Relaxed structures: P4/nmm TaMoN(001) on Fm-3m PbTe(100)

9 cells of TaMoN(001) on 4 of PbTe(100), with [010] along [011]; the film is strained by −0.1% and −0.1% in the plane and +0.2% along its normal. The learned potential PET-MAD placed the film on the substrate, for up to three pairs of terminations. DFT then relaxed up to 6 Å on each side of the interface, with the rest of the substrate held and the rest of the film rigid, and the same atoms of each slab alone.

The interface (36 Mo, 36 N, 28 Pb, 36 Ta and 28 Te atoms), relaxed in r2SCAN+rVV10:
164
Lattice="9.2034 0 0 0 9.2034 0 0 0 50.4" pbc="T T F"
Te 2.296 2.303 7.192
Te 6.898 2.303 7.192
Te 2.296 6.905 7.192
Te 6.898 6.905 7.192
Pb 4.596 0.011 7.342
Pb 9.198 0.011 7.342
Pb 4.596 4.613 7.342
Pb 9.198 4.613 7.342
Pb 2.304 2.302 10.314
Pb 6.905 2.302 10.314
Pb 2.304 6.903 10.314
Pb 6.905 6.903 10.314
Te 0 4.597 10.413
Te 4.601 4.597 10.413
Te 0 9.199 10.413
Te 4.601 9.199 10.413
Pb 0 0 13.707
Pb 4.602 0 13.707
Te 2.301 2.301 13.707
Te 6.902 2.301 13.707
Pb 0 4.602 13.707
Pb 4.602 4.602 13.707
Te 2.301 6.902 13.707
Te 6.902 6.902 13.707
Te 0 0 16.961
Te 4.602 0 16.961
Pb 2.301 2.301 16.961
Pb 6.902 2.301 16.961
Te 0 4.602 16.961
Te 4.602 4.602 16.961
Pb 2.301 6.902 16.961
Pb 6.902 6.902 16.961
Pb 0 0 20.215
Pb 4.602 0 20.215
Te 2.301 2.301 20.215
Te 6.902 2.301 20.215
Pb 0 4.602 20.215
Pb 4.602 4.602 20.215
Te 2.301 6.902 20.215
Te 6.902 6.902 20.215
Te 4.597 0.008 23.372
Te 9.199 4.61 23.37
Te 9.198 0.009 23.516
Pb 2.279 2.328 23.464
Pb 6.913 2.326 23.466
Te 4.597 4.611 23.516
Pb 2.281 6.897 23.466
Pb 6.911 6.9 23.468
Pb 4.587 0.02 26.486
Pb 9.196 0.017 26.589
Pb 4.592 4.616 26.589
Te 2.352 6.979 26.749
Te 6.827 6.982 26.748
Te 2.347 2.259 26.751
Te 6.832 2.256 26.751
Pb 9.183 4.629 26.87
N 4.58 0.035 29.461
N 1.493 0.035 29.565
N 7.667 0.035 29.566
N 4.58 3.122 29.565
N 4.58 6.152 29.566
N 1.503 3.113 29.678
N 7.657 3.113 29.679
N 1.502 6.161 29.68
N 7.658 6.161 29.681
Ta 3.028 1.587 29.807
Ta 6.133 1.586 29.808
Ta 3.029 7.686 29.809
Ta 6.132 7.686 29.81
Ta 9.181 1.574 29.933
Ta 3.042 4.637 29.934
Ta 6.119 4.638 29.935
Ta 9.182 4.636 29.887
Ta 9.181 7.7 29.935
Mo 1.526 0.036 31.74
Mo 4.58 0.036 31.675
Mo 7.634 0.036 31.741
Mo 4.58 3.089 31.74
Mo 4.58 6.185 31.741
Mo 1.519 3.096 31.807
Mo 7.641 3.096 31.807
Mo 1.519 6.178 31.807
Mo 7.641 6.178 31.808
Mo 3.058 1.557 33.237
Mo 6.101 1.557 33.238
Mo 9.181 1.56 33.249
Mo 3.054 4.637 33.249
Mo 6.104 4.637 33.249
Mo 3.058 7.718 33.238
Mo 6.101 7.718 33.238
Mo 9.181 7.714 33.249
Mo 9.181 4.637 33.263
Ta 1.512 0.036 35.088
Ta 4.58 0.036 35.088
Ta 7.647 0.036 35.088
Ta 1.512 3.104 35.088
Ta 4.58 3.104 35.088
Ta 7.647 3.104 35.088
Ta 1.512 6.171 35.088
Ta 4.58 6.171 35.088
Ta 7.647 6.171 35.088
N 3.046 1.57 35.427
N 6.114 1.57 35.427
N 9.181 1.57 35.427
N 3.046 4.638 35.427
N 6.114 4.638 35.427
N 9.181 4.638 35.427
N 3.046 7.705 35.427
N 6.114 7.705 35.427
N 9.181 7.705 35.427
N 1.512 0.036 37.348
N 4.58 0.036 37.348
N 7.647 0.036 37.348
N 1.512 3.104 37.348
N 4.58 3.104 37.348
N 7.647 3.104 37.348
N 1.512 6.171 37.348
N 4.58 6.171 37.348
N 7.647 6.171 37.348
Ta 3.046 1.57 37.687
Ta 6.114 1.57 37.687
Ta 9.181 1.57 37.687
Ta 3.046 4.638 37.687
Ta 6.114 4.638 37.687
Ta 9.181 4.638 37.687
Ta 3.046 7.705 37.687
Ta 6.114 7.705 37.687
Ta 9.181 7.705 37.687
Mo 1.506 0.032 39.523
Mo 4.574 0.032 39.523
Mo 7.641 0.032 39.523
Mo 1.506 3.1 39.523
Mo 4.574 3.1 39.523
Mo 7.641 3.1 39.523
Mo 1.506 6.168 39.523
Mo 4.574 6.168 39.523
Mo 7.641 6.168 39.523
Mo 3.041 1.566 41.011
Mo 6.109 1.566 41.011
Mo 9.177 1.566 41.011
Mo 3.041 4.634 41.011
Mo 6.109 4.634 41.011
Mo 9.177 4.634 41.011
Mo 3.041 7.701 41.011
Mo 6.109 7.701 41.011
Mo 9.177 7.701 41.011
Ta 1.51 0.03 42.844
Ta 4.577 0.03 42.844
Ta 7.645 0.03 42.844
Ta 1.51 3.097 42.844
Ta 4.577 3.097 42.844
Ta 7.645 3.097 42.844
Ta 1.51 6.165 42.844
Ta 4.577 6.165 42.844
Ta 7.645 6.165 42.844
N 3.043 1.563 43.207
N 6.111 1.563 43.207
N 9.178 1.563 43.207
N 3.043 4.631 43.207
N 6.111 4.631 43.207
N 9.178 4.631 43.207
N 3.043 7.699 43.207
N 6.111 7.699 43.207
N 9.178 7.699 43.207

The strained slab of P4/nmm TaMoN(001) alone (36 Mo, 36 N and 36 Ta atoms), relaxed in r2SCAN+rVV10:
108
Lattice="9.2034 0 0 0 9.2034 0 0 0 26.88" pbc="T T F"
N 1.512 0.045 6.591
N 4.579 0.045 6.591
N 7.647 0.045 6.591
N 1.512 3.113 6.591
N 4.579 3.113 6.591
N 7.647 3.113 6.591
N 1.512 6.181 6.591
N 4.579 6.181 6.591
N 7.647 6.181 6.591
Ta 3.046 1.579 6.984
Ta 6.113 1.579 6.984
Ta 9.181 1.579 6.984
Ta 3.046 4.647 6.984
Ta 6.113 4.647 6.984
Ta 9.181 4.647 6.984
Ta 3.046 7.715 6.984
Ta 6.113 7.715 6.984
Ta 9.181 7.715 6.984
Mo 1.511 0.045 8.79
Mo 4.579 0.045 8.79
Mo 7.647 0.045 8.79
Mo 1.511 3.113 8.79
Mo 4.579 3.113 8.79
Mo 7.647 3.113 8.79
Mo 1.511 6.181 8.79
Mo 4.579 6.181 8.79
Mo 7.647 6.181 8.79
Mo 3.045 1.579 10.309
Mo 6.113 1.579 10.309
Mo 9.181 1.579 10.309
Mo 3.045 4.647 10.309
Mo 6.113 4.647 10.309
Mo 9.181 4.647 10.309
Mo 3.045 7.715 10.309
Mo 6.113 7.715 10.309
Mo 9.181 7.715 10.309
Ta 1.511 0.045 12.141
Ta 4.579 0.045 12.141
Ta 7.646 0.045 12.141
Ta 1.511 3.113 12.141
Ta 4.579 3.113 12.141
Ta 7.646 3.113 12.141
Ta 1.511 6.181 12.141
Ta 4.579 6.181 12.141
Ta 7.646 6.181 12.141
N 3.045 1.579 12.48
N 6.113 1.579 12.48
N 9.18 1.579 12.48
N 3.045 4.647 12.48
N 6.113 4.647 12.48
N 9.18 4.647 12.48
N 3.045 7.715 12.48
N 6.113 7.715 12.48
N 9.18 7.715 12.48
N 1.511 0.045 14.401
N 4.579 0.045 14.401
N 7.646 0.045 14.401
N 1.511 3.113 14.401
N 4.579 3.113 14.401
N 7.646 3.113 14.401
N 1.511 6.181 14.401
N 4.579 6.181 14.401
N 7.646 6.181 14.401
Ta 3.045 1.579 14.74
Ta 6.113 1.579 14.74
Ta 9.18 1.579 14.74
Ta 3.045 4.647 14.74
Ta 6.113 4.647 14.74
Ta 9.18 4.647 14.74
Ta 3.045 7.715 14.74
Ta 6.113 7.715 14.74
Ta 9.18 7.715 14.74
Mo 1.505 0.042 16.576
Mo 4.573 0.042 16.576
Mo 7.64 0.042 16.576
Mo 1.505 3.109 16.576
Mo 4.573 3.109 16.576
Mo 7.64 3.109 16.576
Mo 1.505 6.177 16.576
Mo 4.573 6.177 16.576
Mo 7.64 6.177 16.576
Mo 3.04 1.575 18.064
Mo 6.108 1.575 18.064
Mo 9.176 1.575 18.064
Mo 3.04 4.643 18.064
Mo 6.108 4.643 18.064
Mo 9.176 4.643 18.064
Mo 3.04 7.711 18.064
Mo 6.108 7.711 18.064
Mo 9.176 7.711 18.064
Ta 1.509 0.039 19.897
Ta 4.577 0.039 19.897
Ta 7.644 0.039 19.897
Ta 1.509 3.107 19.897
Ta 4.577 3.107 19.897
Ta 7.644 3.107 19.897
Ta 1.509 6.175 19.897
Ta 4.577 6.175 19.897
Ta 7.644 6.175 19.897
N 3.042 1.573 20.26
N 6.109 1.573 20.26
N 9.177 1.573 20.26
N 3.042 4.64 20.26
N 6.109 4.64 20.26
N 9.177 4.64 20.26
N 3.042 7.708 20.26
N 6.109 7.708 20.26
N 9.177 7.708 20.26
